Relaxed surfaces of RhCuAl2 (Fm-3m)

Miller indices refer to the conventional cell with roughly a = 6.0 Å. A slab's termination, or an adsorbate's site, needn't be the most stable one. Unless it was free, the lattice is the bulk crystal's, which may come from another functional.

A (110) slab (14 Al, 7 Cu and 7 Rh atoms), relaxed in r2SCAN:
28
Lattice="4.2059 0 0 0 5.948 0 0 0 26.9576" pbc="T T F"
Al 2.103 1.466 7.118
Al 2.103 4.482 7.118
Cu 0 2.974 7.222
Rh 0 0 7.283
Cu 2.103 0 9.294
Al 0 1.486 9.253
Rh 2.103 2.974 9.326
Al 0 4.462 9.253
Rh 0 0 11.361
Al 2.103 1.485 11.385
Cu 0 2.974 11.358
Al 2.103 4.463 11.385
Cu 2.103 0 13.479
Al 0 1.485 13.479
Rh 2.103 2.974 13.479
Al 0 4.463 13.479
Rh 0 0 15.597
Al 2.103 1.485 15.572
Cu 0 2.974 15.6
Al 2.103 4.463 15.572
Rh 2.103 2.974 17.631
Cu 2.103 0 17.663
Al 0 1.486 17.705
Al 0 4.462 17.705
Rh 0 0 19.675
Cu 0 2.974 19.736
Al 2.103 1.466 19.84
Al 2.103 4.482 19.84

A (111) slab (20 Al, 10 Cu and 10 Rh atoms), relaxed in r2SCAN:
40
Lattice="4.2059 0 0 0 7.2848 0 0 0 31.5104" pbc="T T F"
Cu 0 2.419 7.528
Al 2.103 1.139 7.996
Al 0 4.88 8.095
Rh 0 0.033 8.933
Rh 2.103 3.591 8.9
Al 2.103 6.044 9.563
Al 0 2.449 9.889
Cu 2.103 1.172 10.593
Cu 0 4.903 10.617
Al 2.103 3.639 11.449
Al 0 0.004 11.462
Rh 2.103 6.074 12.264
Rh 0 2.418 12.384
Al 2.103 1.202 13.176
Al 0 4.864 13.172
Cu 0 0.007 14.054
Cu 2.103 3.634 14.057
Al 0 2.433 14.921
Al 2.103 6.063 14.866
Rh 2.103 1.214 15.755
Rh 0 4.857 15.755
Al 2.103 3.65 16.645
Al 0 7.28 16.59
Cu 0 2.421 17.457
Cu 2.103 6.079 17.454
Al 2.103 1.226 18.335
Al 0 4.849 18.338
Rh 0 0.01 19.126
Rh 2.103 3.64 19.246
Al 0 2.424 20.049
Al 2.103 6.074 20.061
Cu 2.103 1.256 20.917
Cu 0 4.81 20.893
Al 0 7.264 21.622
Al 2.103 3.669 21.948
Rh 0 2.395 22.577
Rh 2.103 6.122 22.61
Al 0 4.833 23.415
Al 2.103 1.289 23.514
Cu 0 0.009 23.982

A (331) slab (32 Al, 16 Cu and 16 Rh atoms), relaxed in r2SCAN:
64
Lattice="8.4117 0 0 2.1029 9.1665 0 0 0 25.2565" pbc="T T F"
Cu 4.225 2.688 7.495
Al 2.092 1.384 7.612
Al 6.342 1.379 7.63
Rh 2.118 9.098 8.024
Rh 6.314 9.154 8.021
Al 4.236 7.717 8.122
Al 8.403 7.733 8.12
Cu 2.096 6.321 8.559
Cu 6.334 6.331 8.618
Al 4.222 4.863 8.727
Al 8.417 4.795 8.81
Rh 2.155 3.449 9.175
Rh 6.28 3.448 9.235
Al 8.422 2.013 9.379
Al 4.22 1.861 9.693
Cu 2.07 0.446 9.949
Cu 6.366 0.458 9.974
Al 2.115 8.188 10.279
Al 6.314 8.226 10.29
Rh 4.222 6.722 10.59
Rh 8.412 6.755 10.593
Al 2.098 5.328 10.863
Al 6.327 5.312 10.949
Cu 8.422 3.83 11.214
Cu 4.209 3.886 11.248
Al 2.106 2.411 11.528
Al 6.315 2.424 11.583
Rh 8.432 0.995 11.925
Rh 4.197 0.988 12.064
Al 4.2 8.665 12.288
Al 8.422 8.69 12.312
Cu 2.096 7.216 12.623
Cu 6.316 7.258 12.634
Al 8.402 5.784 12.944
Al 4.211 5.809 12.968
Rh 2.112 4.319 13.192
Rh 6.289 4.312 13.331
Al 4.203 2.896 13.729
Al 8.405 2.883 13.673
Cu 2.1 1.421 14.008
Cu 6.298 1.477 14.042
Al 10.496 9.161 14.308
Al 6.313 9.145 14.393
Rh 8.411 7.718 14.663
Rh 4.189 7.751 14.667
Al 2.097 6.247 14.967
Al 6.297 6.285 14.977
Cu 8.354 4.849 15.282
Cu 4.239 4.861 15.307
Al 2.088 3.446 15.564
Al 6.298 3.294 15.878
Rh 8.441 1.859 16.022
Rh 4.154 1.858 16.081
Al 6.303 0.512 16.446
Al 2.087 0.444 16.529
Cu 2.078 8.143 16.638
Cu 6.315 8.152 16.698
Al 8.42 6.74 17.136
Al 4.176 6.757 17.134
Rh 2.097 5.319 17.236
Rh 6.294 5.376 17.233
Al 4.217 3.923 17.644
Al 8.379 3.928 17.627
Cu 2.084 2.619 17.762

A (211) slab (18 Al, 9 Cu and 9 Rh atoms), relaxed in r2SCAN:
36
Lattice="4.2059 0 0 0 10.3022 0 0 0 24.053" pbc="T T F"
Al 2.103 6.059 7.217
Al 2.103 0.926 7.285
Cu 2.103 8.669 7.335
Rh 2.103 3.514 7.384
Al 0 7.718 8.219
Al 0 2.572 8.263
Cu 0 5.139 8.328
Rh 0 10.264 8.341
Cu 2.103 1.76 9.646
Al 2.103 4.318 9.633
Rh 2.103 6.921 9.647
Al 2.103 9.489 9.631
Al 0 0.843 10.767
Rh 0 3.434 10.844
Al 0 6.006 10.778
Cu 0 8.564 10.793
Rh 2.103 0 12.027
Al 2.103 2.567 12.025
Cu 2.103 5.151 12.027
Al 2.103 7.735 12.028
Rh 0 6.868 13.209
Cu 0 1.738 13.26
Al 0 4.297 13.275
Al 0 9.459 13.286
Al 2.103 0.813 14.422
Rh 2.103 3.382 14.406
Al 2.103 5.984 14.42
Cu 2.103 8.542 14.407
Rh 0 0.038 15.712
Cu 0 5.164 15.725
Al 0 2.584 15.835
Al 0 7.731 15.79
Cu 2.103 1.633 16.718
Rh 2.103 6.788 16.669
Al 2.103 4.244 16.836
Al 2.103 9.376 16.768
